Relaxed crystal structures

Tl2Pb2O3 (C2/c), relaxed in r2SCAN:
{"group": "C2/c", "cell": {"a": 13.199, "b": 8.155, "c": 5.924, "beta": 95.75}, "sites": [["Tl", "8f", 0.134, 0.1326, -0.0456], ["Pb", "8f", 0.1162, 0.3801, 0.4683], ["O", "4e", 0, 0.5201, 0.25], ["O", "8f", 0.1925, 0.397, 0.1081]]}

Tl2Pb2O3 (P21/c), relaxed in r2SCAN:
{"group": "P2_1/n", "cell": {"a": 13.466, "b": 7.276, "c": 6.509, "beta": 100.78}, "sites": [["Pb", "4e", 0.1736, 0.1259, 0.1092], ["Tl", "4e", -0.147, 0.1038, 0.4072], ["Pb", "4e", 0.1058, 0.3704, 0.5255], ["Tl", "4e", -0.096, 0.3371, -0.0247], ["O", "4e", -0.0016, 0.5195, 0.2731], ["O", "4e", 0.2301, 0.436, 0.152], ["O", "4e", -0.2258, 0.4151, 0.3839]]}

CsPbO2 (C2), relaxed in r2SCAN:
{"group": "C2", "cell": {"a": 6.838, "b": 12.835, "c": 6.16, "beta": 99.4}, "sites": [["Pb", "2a", 0, 0, 0], ["Pb", "2b", 0, -0.0873, 0.5], ["Cs", "2a", 0, 0.3479, 0], ["Cs", "2b", 0, 0.5858, 0.5], ["O", "4c", 0.1695, 0.0226, -0.2551], ["O", "4c", 0.2199, -0.0596, 0.2377]]}

Tl2Pb3O4 (C2/c), relaxed in r2SCAN:
{"group": "C2/c", "cell": {"a": 20.243, "b": 8.249, "c": 5.782, "beta": 109}, "sites": [["Pb", "4e", 0, 0.6425, 0.25], ["Pb", "8f", 0.154, 0.3796, 0.3854], ["Tl", "8f", 0.1735, 0.1267, -0.1099], ["O", "8f", 0.0733, 0.5024, 0.0855], ["O", "8f", 0.2065, 0.395, 0.0593]]}

Tl2Pb2O3 (P21/c), relaxed in r2SCAN:
{"group": "P2_1/c", "cell": {"a": 13.732, "b": 7.311, "c": 6.285, "beta": 100.92}, "sites": [["Pb", "4e", -0.1307, 0.1148, 0.5157], ["Tl", "4e", -0.3316, 0.0884, -0.0343], ["Tl", "4e", -0.0986, -0.1382, 0.0618], ["Pb", "4e", -0.4216, -0.1298, 0.3748], ["O", "4e", -0.2323, 0.271, 0.243], ["O", "4e", -0.0244, 0.1744, 0.1605], ["O", "4e", -0.4841, 0.1737, 0.3748]]}

Cs7Pb7O9(BO3) (R3), relaxed in r2SCAN:
{"group": "R3", "cell": {"a": 12.585, "c": 15.793}, "sites": [["Cs", "3a", 0, 0, 0.7438], ["Cs", "9b", -0.0113, -0.5004, 0.2511], ["Cs", "9b", 0.0022, -0.4969, 0.7485], ["B", "3a", 0, 0, 0.0817], ["Pb", "3a", 0, 0, 0.5122], ["Pb", "9b", 0.1545, -0.1861, 0.3323], ["Pb", "9b", 0.1782, -0.1897, 0.8272], ["O", "9b", -0.0563, -0.1275, 0.0785], ["O", "9b", -0.0972, -0.1711, 0.583], ["O", "9b", -0.256, 0.0025, 0.25], ["O", "9b", -0.2593, -0.0193, 0.7469]]}

Rb7Pb7O9(BO3) (R3), relaxed in r2SCAN:
{"group": "R3", "cell": {"a": 12.097, "c": 15.255}, "sites": [["Rb", "3a", 0, 0, 0.738], ["Rb", "9b", -0.0051, -0.488, 0.2604], ["Rb", "9b", 0.0093, -0.4843, 0.7587], ["B", "3a", 0, 0, 0.0824], ["Pb", "3a", 0, 0, 0.5085], ["Pb", "9b", 0.1609, -0.1724, 0.3405], ["Pb", "9b", 0.1831, -0.1765, 0.8358], ["O", "9b", -0.0667, -0.133, 0.0794], ["O", "9b", -0.1063, -0.1772, 0.5827], ["O", "9b", -0.2441, 0.0113, 0.264], ["O", "9b", -0.2464, -0.0101, 0.7596]]}

Rb6BaPb8O12 (R3), relaxed in r2SCAN:
{"group": "R3", "cell": {"a": 12.428, "c": 15.018}, "sites": [["Ba", "3a", 0, 0, 0.2242], ["Rb", "9b", 0.0173, -0.4767, 0.2568], ["Rb", "9b", 0.0047, -0.4885, 0.7523], ["Pb", "3a", 0, 0, -0.0046], ["Pb", "3a", 0, 0, 0.5075], ["Pb", "9b", 0.1695, -0.1679, 0.3358], ["Pb", "9b", 0.1604, -0.1771, 0.8322], ["O", "9b", -0.0986, -0.1663, 0.079], ["O", "9b", -0.0962, -0.1813, 0.5719], ["O", "9b", -0.2128, -0.0004, 0.2564], ["O", "9b", -0.2621, 0.0079, 0.7567]]}
